Relaxed structures from a DFT study of the aqueous cleavage of the Si-C bond of Si(OH)3-CH=CH2 (a cluster model of a low-k film, as made or after a plasma) by OH⁻; 3 further explicit waters

They can include metastable forms and fragments. Learned potentials proposed many of the starting structures.

The reactants' complex (2 C, 13 H, 7 O and 1 Si atoms, charge -1, singlet), relaxed in B3LYP-D4 in a continuum of water:
23
pbc="F F F"
C 0.435 0.981 1.804
C -0.308 -0.126 1.638
Si -0.652 -0.934 -0.011
O -2.301 -1.073 -0.19
O -0.211 -2.536 0.087
O 0.063 -0.141 -1.202
O -0.918 2.221 -1.658
O 2.561 -2.712 0.044
O 2.658 -0.275 -1.179
O -3.357 1.447 -0.704
H 0.899 1.491 0.951
H 0.615 1.43 2.788
H -0.741 -0.582 2.541
H -2.761 -0.215 -0.347
H 0.764 -2.686 0.109
H -0.464 2.841 -1.068
H -0.487 1.316 -1.477
H 2.93 -2.645 0.938
H 2.709 -1.819 -0.364
H 1.645 -0.172 -1.191
H 2.978 0.428 -0.596
H -3.55 1.921 0.12
H -2.506 1.84 -1.033

The products' complex (2 C, 13 H, 7 O and 1 Si atoms, charge -1, singlet), relaxed in B3LYP-D4 in a continuum of water:
23
pbc="F F F"
C 1.265 0.785 2.081
C 0.985 -0.519 2.179
Si -1.802 0.054 -0.559
O -1.77 -1.599 -0.645
O -0.587 0.732 -1.322
O -1.933 0.52 1.034
O -3.316 0.495 -1.085
O 1.767 -0.349 -1.459
O 0.141 3.193 -0.73
O 0.7 -2.781 -0.942
H 1.559 1.237 1.128
H 1.211 1.452 2.947
H 1.041 -1.184 1.311
H -0.891 -2.036 -0.763
H 0.857 0.1 -1.386
H -1.096 0.496 1.527
H 0.689 -0.973 3.13
H -3.527 0.285 -2.006
H 2.276 -0.017 -0.704
H -0.152 2.253 -0.939
H 0.628 3.116 0.103
H 0.757 -3.317 -1.747
H 1.197 -1.945 -1.15

An intermediate (2 C, 13 H, 7 O and 1 Si atoms, charge -1, singlet), relaxed in B3LYP-D4 in a continuum of water:
23
pbc="F F F"
C -0.704 0.266 -3.574
C -0.544 -0.499 -2.481
Si -0.012 0.088 -0.766
O -1.042 1.154 0.102
O 0.884 1.516 -1.304
O 1.442 -0.568 -0.14
O -0.868 -1.285 0.047
O -0.56 -1.782 2.651
O -0.518 1.006 2.839
O 2.231 0.944 2.097
H -1.062 -0.142 -4.528
H -0.491 1.341 -3.562
H -0.793 -1.565 -2.59
H -0.851 2.077 -0.121
H 1.64 1.297 -1.864
H 1.314 -1.444 0.253
H -1.826 -1.261 -0.085
H -0.647 -1.632 1.664
H 0.331 -2.145 2.772
H -0.771 1.123 1.893
H -0.545 0.029 2.948
H 1.33 1.055 2.47
H 2.061 0.427 1.278
